Relaxed point defects in Rb2HSI (P21/m)

Each is one defect in a periodic cell, named by the atoms that it adds and removes. Nearby atoms may have rearranged, and its site needn't be the most stable one. Unless it was free, the lattice is the bulk crystal's, which may come from another functional.

Cl in place of one S atom (ClH10I10Rb20S9, charge -1), relaxed in r2SCAN+rVV10:
50
Lattice="-4.9663 -5.1679 -9.7355 7.0962 -10.3358 0.4464 -9.2262 0 8.8428" pbc="T T T"
Rb 0.108 -11.703 -8.383
S -3.47 -6.43 -8.359
H -2.713 -6.348 -7.248
Rb -4.213 -9.114 -6.437
I -0.672 -8.902 -6.038
Rb -4.062 -3.865 -5.96
I -0.613 -14.229 -5.873
I -4.444 -11.726 -3.769
I -4.542 -6.843 -3.779
Rb -8.024 -6.52 -3.812
H -2.756 -3.869 -3.57
Rb -0.902 -11.465 -3.455
I 2.587 -11.207 -3.402
Rb -1.052 -6.015 -3.396
H -9.191 -9.193 -2.833
H -2.119 -14.112 -2.535
H -2.134 -8.697 -2.431
S -8.497 -3.824 -1.841
S -8.508 -9.161 -1.671
Rb -4.641 -3.834 -1.591
S -1.452 -8.907 -1.288
Rb -5.05 -14.256 -1.162
Rb -5.011 -9.155 -1.198
Rb 2.052 -8.912 -0.819
Cl -1.021 -3.891 -0.705
Rb -9.085 -6.438 0.217
Rb -2.007 -11.57 0.652
S -5.565 -6.384 0.666
S -5.725 -11.643 0.874
Rb -1.993 -6.483 0.919
Rb -1.93 -1.299 0.965
S 1.519 -11.618 1.14
S 1.497 -6.568 1.414
H -4.941 -6.376 1.861
H -4.889 -1.212 1.851
H -5 -11.633 2.009
I -9.713 -3.828 2.506
H 2.183 -6.662 2.57
Rb -6.252 -3.82 2.809
Rb -6.341 -8.866 2.851
I -2.802 -9.195 3.323
I -2.798 -3.949 3.405
Rb 0.762 -9.191 3.452
I -6.622 -6.292 5.502
Rb -10.276 -1.736 5.508
I -6.637 -1.396 5.602
Rb -3.048 -6.615 5.904
H -4.228 -9.354 6.93
S -3.569 -9.134 8.086
Rb -7.024 -3.903 8.267

Cl in place of one S atom (ClH10I10Rb20S9, atomic moments summing to 0.5 μB), relaxed in r2SCAN+rVV10:
50
Lattice="-4.9663 -5.1679 -9.7355 7.0962 -10.3358 0.4464 -9.2262 0 8.8428" pbc="T T T"
Rb 0.066 -11.633 -8.461
S -3.532 -6.432 -8.395
H -2.813 -6.412 -7.255
Rb -4.172 -9.075 -6.33
Rb -4.16 -3.803 -6.302
I -0.64 -14.219 -5.963
I -0.646 -8.963 -5.972
I -4.372 -6.551 -3.76
Rb -7.941 -6.466 -3.816
I -4.329 -11.637 -3.706
H -3.039 -4.442 -3.687
Rb -0.788 -11.573 -3.406
Rb -0.816 -6.309 -3.357
I 2.732 -11.487 -3.333
H -9.208 -9.096 -2.811
H -2.059 -14.148 -2.403
H -2.064 -8.96 -2.424
S -8.477 -9.066 -1.678
S -8.423 -3.849 -1.718
S -1.393 -8.968 -1.254
Rb -4.845 -3.808 -1.309
Rb -5.009 -14.212 -1.187
Rb -4.993 -9.041 -1.205
Cl -1.304 -3.88 -1.082
Rb 2.111 -9.012 -0.762
Rb -9.135 -6.441 0.311
S -5.691 -11.587 0.83
Rb -2.044 -11.601 0.759
S -5.626 -6.385 0.769
Rb -2.013 -6.438 0.86
Rb -1.986 -1.326 0.869
S 1.456 -11.625 1.254
S 1.44 -6.499 1.342
H -4.935 -6.391 1.926
H -4.917 -1.224 1.943
H -4.987 -11.536 1.977
H 2.139 -6.553 2.493
I -9.824 -3.863 2.751
Rb -6.321 -8.931 2.943
Rb -6.285 -3.839 2.945
I -2.784 -9.102 3.33
I -2.758 -3.893 3.362
Rb 0.765 -9.097 3.465
Rb -10.099 -1.497 5.486
I -6.478 -6.385 5.602
I -6.525 -1.335 5.625
Rb -2.925 -6.508 5.929
H -4.181 -9.168 6.9
S -3.511 -9.102 8.069
Rb -7.135 -3.874 8.196

Cl in place of one S atom (ClH24I24Rb48S23, charge +1), relaxed in r2SCAN+rVV10:
120
Lattice="9.2262 -10.3358 -8.8428 9.2262 10.3358 -8.8428 12.0625 -10.3358 10.1819" pbc="T T T"
I 15.689 1.3 -14.374
Rb 15.574 -6.481 -11.832
Rb 15.525 -1.321 -11.843
I 19.126 -6.488 -11.683
I 19.088 -1.269 -11.606
Rb 22.669 -6.461 -11.363
H 14.172 1.294 -10.903
H 14.253 -3.894 -10.837
H 21.312 -3.877 -10.369
S 14.95 -3.883 -9.684
S 14.817 1.298 -9.721
Rb 11.33 -9.067 -9.637
Rb 11.325 -3.906 -9.622
Rb 11.32 1.272 -9.614
Rb 11.335 6.435 -9.638
Rb 18.43 -9.071 -9.176
Rb 18.391 -3.932 -9.174
S 22.048 -3.83 -9.242
Rb 18.037 1.164 -9.098
Rb 25.519 -9.056 -8.728
Rb 14.245 -6.467 -7.656
Rb 14.193 -1.288 -7.672
S 10.608 -1.334 -7.562
S 10.613 3.864 -7.565
Rb 14.186 3.884 -7.641
S 10.625 9.002 -7.59
S 10.615 -6.503 -7.545
Rb 21.348 -6.463 -7.187
S 17.704 -6.491 -7.119
S 17.693 -1.373 -7.073
Rb 21.244 -1.368 -7.143
S 24.814 -6.469 -6.69
H 11.343 -11.718 -6.45
H 11.367 -6.553 -6.427
H 11.304 -1.324 -6.408
H 11.298 3.856 -6.405
H 18.418 -11.652 -5.978
H 18.432 -6.499 -5.985
H 18.345 -1.309 -5.896
I 6.408 1.277 -5.647
I 6.419 6.441 -5.585
H 25.495 -11.653 -5.526
Rb 9.999 -9.137 -5.487
H 25.495 -6.47 -5.527
I 6.478 -3.905 -5.544
Rb 10.019 -3.929 -5.438
Rb 9.977 1.261 -5.44
Rb 9.97 6.442 -5.422
I 13.553 -3.809 -5.195
I 13.538 -8.994 -5.072
I 13.526 1.287 -5.143
I 13.52 6.454 -5.138
Rb 17.104 -9.062 -4.993
Rb 17.109 -3.937 -4.959
Rb 17.056 1.27 -4.951
I 20.639 -9.043 -4.653
I 20.655 -3.886 -4.666
Rb 24.216 -3.877 -4.56
Rb 24.194 -9.057 -4.545
Rb 6.376 -6.465 -2.957
Rb 6.349 -1.282 -2.987
I 9.906 -1.366 -2.838
I 10.05 -6.707 -2.659
Rb 13.607 -6.257 -2.683
Rb 13.399 -11.664 -2.624
Rb 13.453 -1.273 -2.525
I 16.998 -16.802 -2.406
I 16.931 -11.593 -2.353
I 17 -1.324 -2.4
I 17.055 -6.516 -2.335
Rb 20.543 -16.814 -2.076
Rb 20.511 -11.637 -2.059
Rb 20.603 -6.457 -2.063
Rb 20.547 -1.293 -2.083
I 24.093 -16.815 -1.962
I 24.056 -11.654 -1.951
I 24.138 -6.466 -1.953
H 5.051 -3.881 -1.981
H 5.016 1.288 -1.976
H 11.403 -8.039 -1.527
H 12.067 -3.802 -1.513
H 12.118 1.303 -1.535
H 19.226 -14.246 -1.09
H 19.353 -9.027 -1.097
H 19.231 -3.895 -1.097
H 19.206 1.274 -1.08
S 5.761 -3.882 -0.835
S 5.734 1.282 -0.836
Cl 12.283 -8.762 -0.722
S 12.825 -3.917 -0.405
S 12.823 1.286 -0.387
Rb 9.178 -3.868 -0.298
Rb 16.302 -14.231 0.108
S 19.916 -14.235 0.067
S 19.982 -9.052 0.094
Rb 16.335 -3.873 0.139
S 19.93 -3.872 0.054
Rb 16.613 -9.053 0.252
Rb 5.011 -1.29 1.209
S 8.475 -6.483 1.7
Rb 12.05 -6.363 1.744
S 8.475 -1.308 1.725
Rb 12.122 -1.293 1.668
Rb 19.189 -16.822 2.098
Rb 19.248 -11.681 2.127
S 15.482 -11.622 2.083
S 15.498 -6.485 2.099
Rb 19.255 -6.434 2.111
Rb 19.199 -1.297 2.103
S 15.58 -1.304 2.158
H 9.128 -6.527 2.877
H 16.179 -11.517 3.231
H 16.205 -6.532 3.245
Rb 7.843 -3.883 3.864
I 11.389 -9.049 4.078
I 11.38 -3.856 4.191
Rb 14.925 -9.05 4.316
Rb 14.942 -3.895 4.29
I 14.871 -11.645 6.87
S 10.705 -9.057 8.899

Cl in place of one S atom (ClH10I10Rb20S9, charge +1), loosely relaxed in HSE06:
50
Lattice="-4.9663 -5.1679 -9.7355 7.0962 -10.3358 0.4464 -9.2262 0 8.8428" pbc="T T T"
Rb 0.158 -11.703 -8.519
S -3.632 -6.532 -8.539
H -2.916 -6.588 -7.407
Rb -4.197 -9.068 -6.273
Rb -4.154 -4.01 -6.332
I -0.621 -9.132 -6.063
I -0.595 -14.171 -5.947
Rb -7.826 -6.485 -3.883
I -4.279 -11.641 -3.706
I -4.294 -6.483 -3.635
Rb -0.758 -6.538 -3.576
Rb -0.728 -11.634 -3.387
I 2.93 -11.9 -3.092
H -9.055 -9.018 -2.854
H -2.128 -14.229 -2.475
H -2.098 -9.028 -2.416
H -2.761 -2.902 -2.402
S -8.4 -9.058 -1.682
S -8.592 -3.878 -1.737
Cl -1.883 -3.585 -1.62
S -1.334 -8.999 -1.312
Rb -4.998 -14.222 -1.21
Rb -4.986 -9.124 -1.16
Rb -5.374 -4.033 -1.111
Rb 2.076 -9.063 -0.738
Rb -9.138 -6.459 0.357
Rb -2.039 -11.601 0.753
Rb -2.098 -6.484 0.75
S -5.668 -11.694 0.911
S -5.698 -6.571 0.919
Rb -2.121 -1.193 0.864
S 1.344 -6.453 1.209
S 1.425 -11.661 1.28
H -4.903 -11.757 2.014
H -4.974 -6.469 2.046
H -5.007 -1.334 2.001
H 2.075 -6.322 2.328
I -9.84 -3.843 2.865
Rb -6.292 -9.137 3.026
Rb -6.302 -3.924 3.034
I -2.735 -8.966 3.193
I -2.75 -3.888 3.193
Rb 0.827 -9.022 3.421
I -6.458 -6.518 5.609
I -6.384 -1.343 5.582
Rb -2.721 -11.417 5.675
Rb -2.864 -6.454 5.858
H -4.272 -9.021 6.871
S -3.509 -9.107 7.974
Rb -6.83 -3.913 8.152

Cl in place of one S atom (ClH10I10Rb20S9, atomic moments summing to 0.5 μB), relaxed in HSE06:
50
Lattice="-4.9663 -5.1679 -9.7355 7.0962 -10.3358 0.4464 -9.2262 0 8.8428" pbc="T T T"
Rb 0.075 -11.631 -8.464
S -3.525 -6.434 -8.395
H -2.817 -6.435 -7.253
Rb -4.173 -9.077 -6.333
Rb -4.166 -3.813 -6.297
I -0.636 -14.222 -5.962
I -0.641 -8.964 -5.972
Rb -7.935 -6.46 -3.822
I -4.371 -6.491 -3.757
I -4.333 -11.641 -3.71
H -3.074 -4.438 -3.68
Rb -0.789 -11.571 -3.411
Rb -0.812 -6.305 -3.368
I 2.731 -11.499 -3.334
H -9.213 -9.081 -2.822
H -2.068 -14.149 -2.399
H -2.08 -8.967 -2.416
S -8.489 -9.062 -1.689
S -8.428 -3.846 -1.722
S -1.396 -8.964 -1.261
Rb -4.86 -3.818 -1.309
Rb -5.016 -14.209 -1.188
Rb -5.006 -9.047 -1.198
Cl -1.308 -3.879 -1.09
Rb 2.105 -9.015 -0.759
Rb -9.123 -6.439 0.31
S -5.687 -11.593 0.842
Rb -2.033 -11.595 0.754
S -5.616 -6.389 0.78
Rb -2.004 -6.438 0.862
Rb -1.979 -1.324 0.868
S 1.466 -11.631 1.259
S 1.448 -6.499 1.345
H -4.925 -6.401 1.932
H -4.909 -1.243 1.945
H -4.98 -11.552 1.985
H 2.148 -6.531 2.49
I -9.824 -3.866 2.772
Rb -6.318 -8.934 2.949
Rb -6.287 -3.841 2.951
I -2.776 -9.099 3.334
I -2.756 -3.893 3.359
Rb 0.768 -9.097 3.468
I -6.48 -6.382 5.593
I -6.525 -1.333 5.622
Rb -2.999 -11.826 5.927
Rb -2.924 -6.509 5.922
H -4.184 -9.165 6.895
S -3.518 -9.101 8.061
Rb -7.138 -3.876 8.194

Cl in place of one S atom (ClH10I10Rb20S9, charge -1), relaxed in HSE06:
50
Lattice="-4.9663 -5.1679 -9.7355 7.0962 -10.3358 0.4464 -9.2262 0 8.8428" pbc="T T T"
Rb 0.115 -11.698 -8.378
S -3.466 -6.433 -8.358
H -2.716 -6.367 -7.248
Rb -4.214 -9.114 -6.432
I -0.667 -8.906 -6.049
I -0.617 -14.236 -5.88
Rb -4.045 -3.871 -5.946
I -4.448 -11.733 -3.77
I -4.556 -6.843 -3.782
Rb -8.023 -6.517 -3.816
H -2.735 -3.861 -3.589
Rb -0.905 -11.467 -3.459
I 2.573 -11.199 -3.398
Rb -1.086 -5.97 -3.418
H -9.194 -9.196 -2.834
H -2.132 -14.131 -2.528
H -2.144 -8.694 -2.419
S -8.505 -3.826 -1.843
S -8.514 -9.158 -1.675
Rb -4.641 -3.833 -1.603
S -1.459 -8.912 -1.286
Rb -5.056 -14.253 -1.159
Rb -5.021 -9.153 -1.201
Rb 2.042 -8.915 -0.816
Cl -1.029 -3.892 -0.699
Rb -9.075 -6.435 0.223
Rb -2.001 -11.576 0.655
S -5.553 -6.38 0.67
S -5.717 -11.641 0.88
Rb -1.987 -6.488 0.923
Rb -1.923 -1.294 0.966
S 1.529 -11.622 1.145
S 1.503 -6.57 1.419
H -4.869 -1.212 1.845
H -4.928 -6.372 1.861
H -4.99 -11.637 2.009
I -9.7 -3.829 2.513
H 2.2 -6.668 2.562
Rb -6.253 -3.819 2.816
Rb -6.339 -8.865 2.855
I -2.792 -9.178 3.318
I -2.799 -3.951 3.402
Rb 0.768 -9.191 3.459
I -6.615 -6.292 5.503
Rb -10.313 -1.774 5.487
I -6.631 -1.392 5.602
Rb -3.047 -6.614 5.9
H -4.245 -9.339 6.941
S -3.575 -9.126 8.086
Rb -7.031 -3.906 8.267
